Relaxed crystal structures

MnFeIn2O6 (Pnma), relaxed in r2SCAN+U:
{"group": "Pbnm", "cell": {"a": 6.73, "b": 5.829, "c": 11.966}, "sites": [["In", "8d", 0.1255, 0.7471, 0.003], ["Fe", "4c", 0.6244, 0.0856, 0.25], ["Mn", "4c", 0.1188, 0.0793, 0.25], ["O", "4c", 0.1239, 0.7438, 0.25], ["O", "4c", 0.6303, 0.7588, 0.25], ["O", "8d", 0.6294, 0.0861, 0.0808], ["O", "8d", 0.1193, 0.0804, 0.0902]]}

MnFe3In4O12 (Pmmn), relaxed in r2SCAN+U:
{"group": "Pmmn", "origin": 2, "cell": {"a": 6.708, "b": 12.101, "c": 5.807}, "sites": [["In", "4e", 0.25, 0.0025, -0.0027], ["In", "4d", 0, 0, 0.5], ["Mn", "2a", 0.25, 0.25, 0.3317], ["Fe", "2b", 0.25, 0.75, 0.6657], ["Fe", "4f", 0.9982, 0.25, 0.8318], ["O", "2a", 0.25, 0.25, 0.9882], ["O", "2b", 0.25, 0.75, -0.0061], ["O", "4f", 0.9952, 0.25, 0.5028], ["O", "4e", 0.25, 0.092, 0.3317], ["O", "4e", 0.25, 0.9172, 0.6633], ["O", "8g", -0.0046, 0.0837, 0.8324]]}

MnFe4In5O15 (Cmcm), relaxed in r2SCAN+U:
{"group": "Cmcm", "cell": {"a": 16.76, "b": 5.805, "c": 12.119}, "sites": [["In", "4a", 0, 0, 0], ["In", "8e", 0.1998, 0, 0], ["In", "8e", 0.3991, 0, 0], ["Mn", "4c", 0, 0.3366, 0.25], ["Fe", "8g", 0.2004, 0.3312, 0.25], ["Fe", "8g", 0.0994, 0.8319, 0.25], ["O", "4c", 0, 0.994, 0.25], ["O", "8g", 0.199, 0.0017, 0.25], ["O", "8g", 0.1026, 0.5029, 0.25], ["O", "8f", 0, 0.3376, 0.091], ["O", "16h", 0.2006, 0.3327, 0.085], ["O", "16h", 0.0989, 0.8315, 0.0835]]}

CoFe3In4O12 (P21/m), relaxed in r2SCAN+U:
{"group": "P2_1/m", "cell": {"a": 5.779, "b": 12.21, "c": 6.666, "beta": 90.1}, "sites": [["Co", "2e", 0.1722, 0.25, 0.2568], ["Fe", "2e", 0.167, 0.25, 0.7523], ["Fe", "2e", 0.6658, 0.25, 0.4982], ["Fe", "2e", 0.6707, 0.25, 0.9994], ["In", "2a", 0, 0, 0], ["In", "2c", 0, 0, 0.5], ["In", "4f", 0.4987, 0.5007, 0.2499], ["O", "2e", 0.0019, 0.25, 0.4942], ["O", "2e", 0.491, 0.25, 0.2486], ["O", "2e", 0.5037, 0.25, 0.7515], ["O", "2e", 0.9989, 0.25, 0.0007], ["O", "4f", 0.1663, 0.0842, 0.2505], ["O", "4f", 0.1681, 0.0865, 0.7486], ["O", "4f", 0.3338, 0.586, 0.998], ["O", "4f", 0.3343, 0.5869, 0.5018]]}

CdFe2SnO6 (Pbcm), relaxed in r2SCAN+U:
{"group": "Pbcm", "cell": {"a": 6.752, "b": 5.722, "c": 12.29}, "sites": [["Cd", "4c", 0.1188, 0.25, 0], ["Sn", "4c", 0.6227, 0.25, 0], ["Fe", "4d", 0.8681, 0.085, 0.25], ["Fe", "4d", 0.3757, 0.0867, 0.25], ["O", "4d", 0.6182, 0.2595, 0.25], ["O", "4d", 0.1255, 0.242, 0.25], ["O", "8e", 0.8473, 0.1003, 0.0891], ["O", "8e", 0.3953, 0.0725, 0.0841]]}

CdFe2HfO6 (Pbcm), relaxed in r2SCAN+U:
{"group": "Pbcm", "cell": {"a": 6.801, "b": 5.754, "c": 12.224}, "sites": [["Cd", "4c", 0.1209, 0.25, 0], ["Hf", "4c", 0.6269, 0.25, 0], ["Fe", "4d", 0.8714, 0.0802, 0.25], ["Fe", "4d", 0.3764, 0.0826, 0.25], ["O", "4d", 0.6206, 0.2545, 0.25], ["O", "4d", 0.1278, 0.2387, 0.25], ["O", "8e", 0.851, 0.0985, 0.0893], ["O", "8e", 0.3968, 0.0701, 0.0847]]}

NaFe2SbO6 (Pbcm), relaxed in r2SCAN+U:
{"group": "Pbcm", "cell": {"a": 6.784, "b": 5.59, "c": 12.295}, "sites": [["Na", "4c", 0.1109, 0.25, 0], ["Sb", "4c", 0.6243, 0.25, 0], ["Fe", "4d", 0.8627, 0.0957, 0.25], ["Fe", "4d", 0.3712, 0.0981, 0.25], ["O", "4d", 0.6045, 0.2664, 0.25], ["O", "4d", 0.1178, 0.245, 0.25], ["O", "8e", 0.8286, 0.1161, 0.0919], ["O", "8e", 0.402, 0.0717, 0.0811]]}

NaFe4In2SbO12 (Pmma), relaxed in r2SCAN+U:
{"group": "Pmma", "cell": {"a": 12.282, "b": 6.739, "c": 5.667}, "sites": [["Na", "2a", 0, 0, 0], ["Sb", "2b", 0, 0.5, 0], ["In", "4h", 0, 0.2427, 0.5], ["Fe", "2e", 0.25, 0, 0.3358], ["Fe", "2f", 0.25, 0.5, 0.3378], ["Fe", "4k", 0.25, 0.2549, 0.8381], ["O", "2e", 0.25, 0, 0.987], ["O", "2f", 0.25, 0.5, 0.0111], ["O", "4k", 0.25, 0.2576, 0.5033], ["O", "4i", 0.0923, 0, 0.3639], ["O", "4j", 0.0826, 0.5, 0.314], ["O", "8l", 0.085, 0.2858, 0.8394]]}

NaFe4In2SbO12 (Pmma), relaxed in r2SCANh:
{"group": "Pmma", "cell": {"a": 12.248, "b": 6.705, "c": 5.634}, "sites": [["Na", "2a", 0, 0, 0], ["Sb", "2b", 0, 0.5, 0], ["In", "4h", 0, 0.2429, 0.5], ["Fe", "2e", 0.25, 0, 0.3352], ["Fe", "2f", 0.25, 0.5, 0.3377], ["Fe", "4k", 0.25, 0.2549, 0.8378], ["O", "2e", 0.25, 0, 0.9861], ["O", "2f", 0.25, 0.5, 0.0113], ["O", "4k", 0.25, 0.2582, 0.5032], ["O", "4i", 0.0929, 0, 0.3649], ["O", "4j", 0.0825, 0.5, 0.3135], ["O", "8l", 0.0852, 0.2862, 0.8394]]}

NaFe4In2SbO12 (Pmna), relaxed in r2SCAN+U:
{"group": "Pmna", "cell": {"a": 6.754, "b": 5.647, "c": 12.29}, "sites": [["Na", "2a", 0, 0, 0], ["Sb", "2b", 0.5, 0, 0], ["In", "4f", 0.247, 0.5, 0], ["Fe", "4h", 0, 0.3331, 0.2413], ["Fe", "4g", 0.25, 0.8358, 0.25], ["O", "4h", 0, 0.9912, 0.235], ["O", "4g", 0.25, 0.4957, 0.25], ["O", "4h", 0, 0.363, 0.0872], ["O", "4h", 0.5, 0.3088, 0.0865], ["O", "8i", 0.2892, 0.8375, 0.0857]]}

NaFe4In2SbO12 (R3), relaxed in r2SCAN+U:
{"group": "R3", "cell": {"a": 5.262, "c": 27.869}, "sites": [["In", "3a", 0, 0, 0.073], ["Fe", "3a", 0, 0, 0.178], ["Na", "3a", 0, 0, 0.3169], ["Fe", "3a", 0, 0, 0.4294], ["In", "3a", 0, 0, 0.5676], ["Sb", "3a", 0, 0, 0.676], ["Fe", "3a", 0, 0, 0.8239], ["Fe", "3a", 0, 0, 0.9297], ["O", "9b", 0.68, 0.9871, 0.1289], ["O", "9b", 0.2893, 0.9631, 0.3797], ["O", "9b", 0.6895, 0.9438, 0.6284], ["O", "9b", 0.2747, 0.967, 0.8761]]}

NaFe4In2SbO12 (P21/c), relaxed in r2SCAN+U:
{"group": "P2_1/c", "cell": {"a": 6.754, "b": 5.655, "c": 12.745, "beta": 105.63}, "sites": [["Na", "2a", 0, 0, 0], ["Sb", "2b", 0.5, 0, 0], ["In", "4e", 0.246, 0.4986, 0.0018], ["Fe", "4e", 0.126, 0.3336, 0.2461], ["Fe", "4e", 0.6261, 0.3359, 0.2551], ["O", "4e", 0.1245, 0.9898, 0.2428], ["O", "4e", 0.6251, 0.0051, 0.26], ["O", "4e", 0.0421, 0.3632, 0.0898], ["O", "4e", 0.544, 0.3108, 0.0847], ["O", "4e", 0.3259, 0.8437, 0.0827], ["O", "4e", 0.7524, 0.834, 0.0881]]}
